Relaxed structures: amorphous In52Ge27W13Ga8 oxide

A learned potential made each cell by melting and quenching, and DFT then relaxed it at 0 K.

A cell of the glass, with its volume free (Ga3Ge9In19O66W5), relaxed in r2SCAN+rVV10:
102
Lattice="11.1374 0 0 0 11.1374 0 0 0 11.1374" pbc="T T T"
In 2.721 4.913 0.104
O 9.152 7.698 0.322
In 2.997 8.138 0.26
O 6.955 9.555 0.407
In 11.022 6.783 0.469
In 1.007 10.713 0.533
O 1.843 6.503 0.987
In 9.031 9.678 1.008
O 8.262 0.718 1.162
O 1.506 3.441 1.181
O 10.346 4.867 1.186
O 4.847 7.874 1.328
In 8.241 4.474 1.395
O 4.409 4.855 1.413
O 6.883 6 1.659
Ge 5.824 9.298 1.746
O 2.541 9.743 1.68
O 5.155 10.937 1.675
O 10.671 10.788 1.925
O 6.627 3.176 2.296
W 0.103 3.581 2.305
O 9.398 3.087 2.605
Ge 4.949 3.677 2.613
O 0.242 8.045 2.573
O 4.033 2.218 2.772
O 8.867 9.152 3.044
O 0.513 1.889 3.112
O 9.152 6.385 3.13
In 5.494 6.713 3.215
Ga 4.728 0.62 3.318
In 7.866 1.866 3.362
O 6.23 8.834 3.371
Ge 10.828 0.381 3.487
O 0.535 4.719 3.572
In 2.139 9.064 3.57
W 10.017 7.748 3.739
O 4.965 4.752 4.046
O 6.446 0.423 4.109
O 3.711 7.559 4.096
O 9.311 0.61 4.334
O 0.571 10.32 4.399
O 3.537 10.733 4.372
In 7.685 9.85 4.722
O 6.814 6.842 4.887
O 11.049 6.92 5.055
O 7.706 2.522 5.405
O 8.962 4.926 5.385
Ga 10.891 5.091 5.353
O 9.41 8.764 5.389
O 4.454 1.809 5.572
O 10.948 3.179 5.572
O 2.192 4.195 5.667
O 2.017 8.715 5.725
Ge 3.246 0.557 5.839
O 1.64 1.219 5.853
Ge 3.568 7.848 5.853
In 4.187 4.45 6.033
W 7.53 5.747 6.086
In 6.31 1.31 6.308
In 9.457 1.991 6.301
In 11.129 9.609 6.315
Ge 1.365 2.877 6.393
O 6.221 4.694 6.694
O 4.795 8.745 6.728
O 7.428 10.728 6.732
O 3.731 6.38 6.861
O 10.172 0.246 7.143
O 10.899 5.337 7.275
O 8.076 6.8 7.369
O 3.477 0.014 7.503
O 3.918 3.318 7.792
O 0.897 2.86 8.058
Ga 8.715 10.755 8.125
O 6.295 2.192 8.171
O 9.464 2.987 8.222
O 1.049 9.605 8.194
O 9.444 9.063 8.366
In 4.736 7.573 8.476
W 10.382 4.454 8.728
Ge 2.615 10.347 8.796
W 4.988 2.917 9.204
O 10.806 7.185 9.446
In 8.536 7.346 9.409
O 9.022 5.289 9.531
Ge 10.999 8.948 9.459
O 3.692 9.195 9.545
O 6.463 7.324 9.6
O 8.194 0.594 9.655
O 5.801 4.314 9.936
O 2.054 0.375 10.007
In 1.403 2.4 10.004
O 0.559 4.454 10.01
O 3.268 3.231 10.236
O 3.839 6.508 10.165
O 4.942 1.365 10.252
O 10.303 10.249 10.499
O 1.149 8.803 10.746
Ge 9.115 1.608 10.9
O 8.25 3.096 10.953
In 6.477 0.463 11.123
O 10.858 1.717 11.107
In 5.701 6.11 11.124

A cell of the glass, with its volume free (Ga3Ge10In19O65W4), relaxed in r2SCAN+rVV10:
101
Lattice="11.0383 0 0 0 11.0383 0 0 0 11.0383" pbc="T T T"
In 4.24 3.075 0.141
O 4.425 7.588 0.086
O 1.564 1.371 0.155
In 0.679 3.494 0.226
O 2.721 4.389 0.198
O 7.539 8.218 0.562
O 3.067 9.753 0.945
In 8.914 1.02 0.971
O 5.351 5.139 1.011
O 1.997 7.376 0.955
Ge 2.485 0.387 1.285
O 4.065 1.228 1.271
O 7.318 10.722 1.465
O 10.066 7.504 1.596
Ge 3.657 8.038 1.653
Ga 5.428 10.941 1.748
Ge 0.685 7.606 2.108
In 8.716 9.056 2.088
O 10.111 10.621 2.171
O 0.845 3.702 2.253
O 5.002 9.072 2.428
O 1.659 0.56 2.797
O 8.832 2.165 2.803
W 5.312 5.246 2.794
O 3.705 6.58 2.756
O 1.313 9.026 2.958
O 6.72 4.081 3.075
O 4.021 4.086 3.368
O 0.762 6.454 3.44
O 6.178 6.707 3.391
O 5.376 0.586 3.464
In 2.116 4.898 3.476
Ge 0.309 10.529 3.505
In 10.76 2.768 3.677
Ge 8.017 3.277 3.923
Ga 6.063 8.466 3.895
O 7.871 8.684 3.862
O 0.077 0.907 4.646
O 9.392 4.093 4.571
O 10.655 9.303 4.733
O 1.296 3.535 4.912
Ge 4.691 11.028 4.918
O 7.118 2.502 5.231
In 0.875 7.624 5.2
O 5.296 9.399 5.287
O 2.972 10.937 5.262
O 7.875 10.784 5.522
In 1.922 1.645 5.559
O 5.375 5.16 5.675
O 2.308 5.98 5.712
In 8.868 8.713 5.701
O 10.066 6.876 5.968
O 5.339 1.05 6.174
In 5.179 3.225 6.249
O 2.483 8.361 6.279
O 7.095 7.663 6.373
O 7.852 5.207 6.534
W 7.495 1.115 6.554
O 3.185 3.042 6.56
Ga 1.911 4.399 6.679
Ge 6.241 6.132 6.879
O 9.114 1.619 7.081
O 0.084 4.578 7.097
W 9.539 5.482 7.172
O 4.795 7.274 7.216
Ge 3.067 6.941 7.264
In 5.997 9.142 7.369
In 2.322 10.079 7.375
O 1.574 0.979 7.488
O 0.343 9.222 7.663
O 8.775 9.36 7.729
O 6.47 2.596 7.822
O 6.924 0.051 7.985
O 2.681 5.389 8.142
O 4.379 10.235 8.113
O 9.067 4.034 8.481
O 9.392 6.623 8.505
O 6.134 5.56 8.628
In 10.12 2.315 8.796
O 2.688 7.782 8.912
W 10.143 9.698 8.856
In 5.394 1.06 9.018
O 10.695 0.345 9.207
O 1.024 2.859 9.212
Ge 1.944 1.292 9.29
O 3.611 1.979 9.423
In 7.247 3.926 9.438
O 6.433 8.564 9.361
O 2.185 10.554 9.5
In 3.813 9.295 9.947
In 2.197 6.099 10.131
O 10.373 8.526 10.193
O 8.544 10.6 10.223
O 6.139 2.532 10.544
In 6.26 6.738 10.488
O 0.267 5.482 10.628
Ge 7.104 9.688 10.641
In 9.593 6.588 10.683
O 7.865 5.475 10.815
O 5.502 10.566 10.769
O 9.72 2.529 10.908

A cell of the glass, with its volume free (Ga2Ge10In18O65W5), relaxed in r2SCAN+rVV10:
100
Lattice="10.8631 0 0 0 10.8631 0 0 0 10.8631" pbc="T T T"
O 4.926 3.82 0.187
O 0.669 8.626 0.24
O 5.629 0.735 0.331
O 9.105 2.443 0.304
O 0.484 0.827 0.448
In 7.007 7.311 0.518
O 8.801 8.674 0.632
O 3.157 2.143 1.022
In 6.756 2.97 1.111
O 0.347 3.859 1.054
O 10.261 6.391 1.123
O 5.211 6.47 1.078
Ge 10.587 2.185 1.247
O 3.752 8.821 1.347
O 8.01 4.625 1.442
In 3.852 0.15 1.658
Ge 3.744 3.655 1.665
O 2.968 5.257 1.884
W 3.815 7.111 2.032
O 7.433 1.565 2.369
In 0.87 5.466 2.469
O 1.907 7.35 2.536
O 7.887 7.037 2.569
O 5.206 3.537 2.682
Ge 8.487 5.383 2.943
O 10.794 1.932 2.953
O 2.243 10.861 2.973
O 5.01 0.695 3.307
O 7.331 9.93 3.345
O 2.89 3.086 3.435
In 1.271 9.103 3.547
O 10.272 10.059 3.499
Ga 1.684 1.66 3.555
O 10.07 5.149 3.605
O 4.613 7.276 3.555
In 8.893 8.532 3.643
W 6.782 0.7 3.788
O 7.395 4.786 4.172
Ge 4.492 3.195 4.41
O 10.701 7.739 4.579
O 8.241 1.38 4.811
O 6.054 2.388 4.897
O 4.553 4.869 5.013
In 10.102 0.609 5.073
O 1.744 5.792 5.157
In 6.24 6.253 5.151
O 7.547 7.931 5.179
O 1.06 1.568 5.279
O 2.561 8.964 5.255
O 6.096 10.559 5.71
In 7.815 3.394 5.784
O 3.812 2.417 5.902
Ge 0.485 6.806 5.895
Ga 3.384 5.959 5.987
O 9.868 3.121 6.138
O 4.733 7.223 6.217
Ge 7.19 9.299 6.26
O 8.772 10.055 6.385
O 0.437 10.112 6.478
O 10.01 5.936 6.745
O 7.207 5.252 6.808
In 5.426 1.407 6.91
In 2.041 2.278 6.915
W 2.126 9.503 6.906
O 2.963 0.215 6.994
O 1.303 7.606 7.228
Ge 10.4 4.261 7.303
O 7.312 2.149 7.38
O 1.259 4.24 7.626
O 6.924 8.346 7.739
O 3.359 5.71 7.856
In 8.198 6.543 8.048
O 3.375 8.784 8.248
In 9.808 10.043 8.172
In 4.993 7.527 8.262
O 4.732 3.12 8.438
O 5.186 0.274 8.668
O 10.422 1.123 8.668
O 9.427 4.039 8.737
O 2.112 1.93 8.947
O 9.654 8.111 8.861
O 1.113 9.933 8.893
In 8.509 2.035 9.051
W 2.05 5.592 9.19
O 5.935 5.97 9.263
Ge 5.65 4.252 9.411
O 7.964 10.836 9.441
O 0.306 6.049 9.603
Ge 1.095 0.697 9.676
In 4.007 1.744 9.902
O 7.14 3.462 9.941
Ge 6.297 10.493 9.898
O 2.452 4.234 10.139
O 8.449 6.365 10.14
O 5.92 8.782 10.241
In 2.593 8.916 10.208
O 2.855 6.859 10.269
O 2.864 0.021 10.577
W 10.073 7.717 10.69
In 9.534 4.607 10.768

A cell of the glass, with its volume free (Ga3Ge9In19O66W5), relaxed in r2SCAN+rVV10:
102
Lattice="11.2943 0 0 0 11.2943 0 0 0 11.2943" pbc="T T T"
Ge 7.942 7.916 0.081
In 4.698 1.818 0.254
Ge 1.434 2.585 0.546
In 9.437 4.807 0.51
In 4.562 9.405 0.497
O 2.455 9.659 0.687
O 2.422 6.523 0.76
O 6.3 3.75 0.922
O 0.157 8.407 0.914
O 9.366 10.955 0.932
O 6.795 1.141 1.07
Ge 0.533 6.641 1.15
O 1.166 1.084 1.482
In 10.323 1.416 1.638
In 7.388 10.468 1.603
O 8.951 3.048 1.724
O 1.59 3.908 1.699
In 5.723 5.674 1.71
O 4.82 7.681 1.826
O 8.142 8.398 1.768
Ge 7.239 2.633 1.896
O 10.397 5.827 2.085
O 4.09 2.082 2.234
O 5.396 10.295 2.314
Ga 3.085 6.913 2.627
O 7.414 5.557 2.778
O 1.221 7.012 2.846
O 4.041 5.357 2.937
In 0.317 9.003 2.924
In 2.961 3.677 3.287
O 11.014 2.432 3.363
Ga 5.257 8.734 3.438
O 10.861 10.98 3.4
In 8.49 7.17 3.546
O 6.797 2.685 3.551
O 2.738 10.84 3.615
O 7.947 11.099 3.564
In 4.601 0.629 3.674
In 1.23 1.009 3.714
In 10.881 4.471 3.708
O 3.496 8.192 3.935
O 9.748 8.844 3.987
O 6.809 8.251 4.273
In 7.566 4.33 4.551
O 9.302 5.507 4.629
W 9.285 10.615 4.601
O 2.986 2.041 4.666
O 1.459 4.557 4.66
O 1.112 9.215 4.857
O 4.891 9.994 4.931
W 2.831 9.568 5.216
O 9.648 0.938 5.424
O 6.06 5.493 5.45
O 5.505 1.335 5.45
O 0.884 1.196 6.027
O 10.692 3.573 5.983
In 6.527 9.271 6.125
O 8.498 9.953 6.067
O 7.413 3.095 6.276
O 2.852 11.071 6.264
Ge 2.641 1.615 6.403
Ge 0.938 4.452 6.43
Ge 10.626 1.9 6.546
O 3.038 8.449 6.611
W 5.927 2.296 6.893
O 0.935 6.08 6.993
O 7.042 7.462 7.026
O 2.169 3.313 7.081
W 6.092 5.954 7.202
O 5.113 3.957 7.359
O 3.958 1.687 7.597
O 4.611 6.636 7.95
O 5.682 9.761 7.957
O 6.673 1.245 8.098
O 10.152 1.591 8.165
O 7.208 5.204 8.393
In 3.989 8.707 8.35
O 0.074 4.059 8.556
In 3.485 3.419 8.841
In 0.647 5.935 9.033
O 2.508 10.123 9.23
Ga 10.236 2.945 9.412
In 6.495 10.945 9.439
O 2.67 5.296 9.499
O 8.507 11.181 9.579
O 1.13 7.869 9.726
O 5.245 2.894 9.868
O 8.73 3.666 10.226
In 6.703 4.312 10.167
O 3.83 8.025 10.283
O 0.002 10.568 10.308
O 9.283 8.547 10.417
W 1.46 9.447 10.482
Ge 3.501 6.314 10.641
Ge 9.566 10.291 10.567
O 2.726 2.427 10.678
O 4.883 11.181 10.714
O 5.041 5.625 11.006
O 11.185 5.781 10.997
O 6.67 9.168 11.056
O 11.054 2.62 11.151
O 7.781 6.181 11.259

A cell of the glass, with its volume free (Ga3Ge10In17O62W4), relaxed in r2SCAN+rVV10:
96
Lattice="10.746 0 0 0 10.746 0 0 0 10.746" pbc="T T T"
O 10.25 0.644 0.004
O 3.444 6.217 0.026
O 7.019 1.9 0.344
In 9.104 2.393 0.538
O 1.132 4.153 0.869
O 7.126 4.587 0.858
Ga 5.281 1.49 1.059
In 2.513 2.641 1.121
Ge 6.043 9.018 1.057
O 3.498 0.807 1.251
O 9.456 6.245 1.271
O 7.842 9.515 1.315
Ge 0.74 10.563 1.315
O 6.648 7.315 1.411
O 4.301 8.491 1.446
W 7.792 5.964 1.775
O 10.261 9.395 1.84
O 1.507 6.887 1.954
O 5.664 10.552 1.961
In 3.571 6.257 2.064
O 0.942 1.435 2.154
O 9.579 3.488 2.293
O 3.324 4.121 2.347
O 1.866 9.64 2.437
Ga 3.642 10.057 2.375
O 9.136 0.992 2.473
In 0.342 5.096 2.477
O 5.202 2.288 2.776
Ge 8.752 9.99 2.796
Ge 10.391 2.186 3.247
O 5.097 5.593 3.295
In 0.596 8.17 3.413
O 7.959 5.693 3.522
Ge 4.599 3.815 3.583
O 9.078 8.501 3.802
In 5.783 0.716 4.026
O 0.825 3.478 3.951
O 7.516 10.443 4.108
O 2.85 7.64 4.227
O 4.139 10.046 4.196
O 0.05 6.223 4.295
O 5.882 7.969 4.6
O 6.092 3.694 4.653
O 9.937 1.595 4.869
In 6.42 5.816 4.917
O 0.45 9.719 4.851
O 3.503 3.767 5.006
O 1.686 1.381 5.16
W 4.18 8.185 5.28
Ge 1.912 3.219 5.509
In 7.818 8.866 5.453
O 5.174 1.39 5.847
W 0.15 0.353 5.923
Ge 10.603 5.714 5.965
In 3.321 0.63 6.394
Ga 5.92 3.021 6.406
O 7.579 7.083 6.438
O 0.982 4.446 6.487
O 4.261 6.828 6.48
O 9.136 10.327 6.455
O 3.95 9.398 6.623
O 7.655 2.154 6.696
O 9.148 4.987 6.692
O 6.391 4.92 6.782
O 0.061 7.265 6.823
O 2.637 2.495 7.108
O 6.642 9.926 7.132
O 1.4 10.441 7.194
Ge 7.803 0.489 7.301
O 10.558 1.553 7.467
In 9.284 3.146 7.726
W 7.463 5.956 7.956
O 5.213 3.082 8.156
O 3.86 0.748 8.546
Ge 10.436 7.563 8.528
In 4.936 9.72 8.571
Ge 3.522 2.628 8.739
O 2.987 4.477 8.731
In 3.951 6.297 8.676
O 7.756 4.32 8.8
O 8.189 0.842 8.945
O 6.084 6.501 8.948
O 8.844 6.84 8.857
O 3.529 8.289 9.03
O 10.136 9.208 8.998
In 0.929 0.554 9.07
O 0.902 6.713 9.475
O 10.029 3.444 9.642
In 1.1 4.511 9.634
O 1.971 2.288 9.729
In 6.27 3.477 9.944
O 6.34 9.395 10.086
In 8.598 9.993 10.185
O 4.419 2.806 10.586
O 1.605 9.948 10.599
In 2.287 7.971 10.731

A cell of the glass, with its volume free (Ga3Ge9In19O66W5), relaxed in r2SCAN+rVV10:
102
Lattice="11.1348 0 0 0 11.1348 0 0 0 11.1348" pbc="T T T"
O 3.055 6.785 0.085
O 10.375 2.471 0.199
In 2.722 10.618 0.18
O 4.534 0.725 0.282
Ge 6.189 0.116 0.376
O 7.31 1.486 0.417
O 10.648 8.469 0.568
In 10.022 4.451 0.698
Ga 4.438 7.75 0.771
In 1.741 5.628 0.988
O 4.696 3.145 1.131
O 0.95 11.008 1.12
O 3.679 9.282 1.442
In 0.782 2.009 1.469
O 0.72 4.075 1.796
In 6.706 2.952 1.856
O 9.292 5.977 1.884
O 6.296 10.373 1.886
O 8.593 3.661 2.365
O 5.233 7.322 2.381
O 8.369 8.532 2.45
O 1.097 7.043 2.494
In 10.223 7.712 2.66
Ga 0.348 10.658 2.809
O 2.457 1.962 2.911
O 3.109 5.461 2.869
O 10.719 1.205 3.062
O 5.633 4.373 3.127
Ge 7.372 9.679 3.143
In 3.707 3.56 3.264
Ge 8.875 5.216 3.526
Ge 5.704 6.075 3.498
In 4.111 9.302 3.456
O 6.862 1.93 3.629
O 2.01 10.525 3.731
O 10.839 9.326 3.846
In 9.023 2.064 3.858
Ge 2.065 6.519 3.853
O 7.416 6.203 4.005
O 8.304 10.943 4.041
O 4.258 0.105 4.265
O 10.178 6.233 4.287
O 6.087 9.145 4.267
Ge 2.688 0.981 4.408
O 2.838 7.976 4.522
O 9.159 3.978 4.853
In 5.805 1.038 5.134
O 3.703 2.508 5.122
O 5.041 6.46 5.085
O 1.788 5.72 5.388
In 1.017 9.613 5.507
O 8.357 8.918 5.702
O 1.561 0.708 5.791
In 10.888 5.011 5.841
In 6.685 7.623 5.793
Ge 8.56 10.776 5.837
O 8.918 1.473 5.922
O 0.45 2.991 5.962
O 0.081 7.867 6.399
O 6.909 10.966 6.535
In 3.369 7.072 6.568
O 10.132 10.229 6.569
O 6.033 2.45 6.67
O 8.619 6.834 6.763
O 2.626 9.15 6.807
Ga 7.914 2.598 6.978
In 4.125 3.302 7.09
W 9.592 8.277 7.077
O 4.196 0.339 7.327
W 0.894 1.882 7.33
O 5.475 7.954 7.45
O 7.93 4.349 7.523
O 4.141 5.3 7.497
O 10.812 5.258 7.868
O 2.247 2.843 7.99
Ge 2.937 10.427 7.995
O 1.424 0.203 8.192
In 5.975 0.685 8.306
O 10.592 2.036 8.364
O 2.137 6.778 8.489
O 8.545 9.112 8.455
O 7.715 1.792 8.651
Ge 0.506 6.319 8.938
O 10.568 7.872 8.939
O 4.7 2.307 9.184
W 7.481 4.887 9.2
In 6.581 8.475 9.171
O 7.822 6.589 9.294
In 3.952 6.039 9.463
O 5.778 4.687 9.633
O 3.317 9.781 9.563
O 6.355 10.5 9.905
In 9.17 1.587 10.039
W 9.639 8.981 10.337
O 9.838 10.744 10.276
O 3.056 4.231 10.426
O 5.337 7.418 10.364
O 8.409 4.049 10.481
O 0.241 5.712 10.58
W 3.819 2.639 10.721
O 2.287 1.73 10.943
O 8.036 8.66 10.941
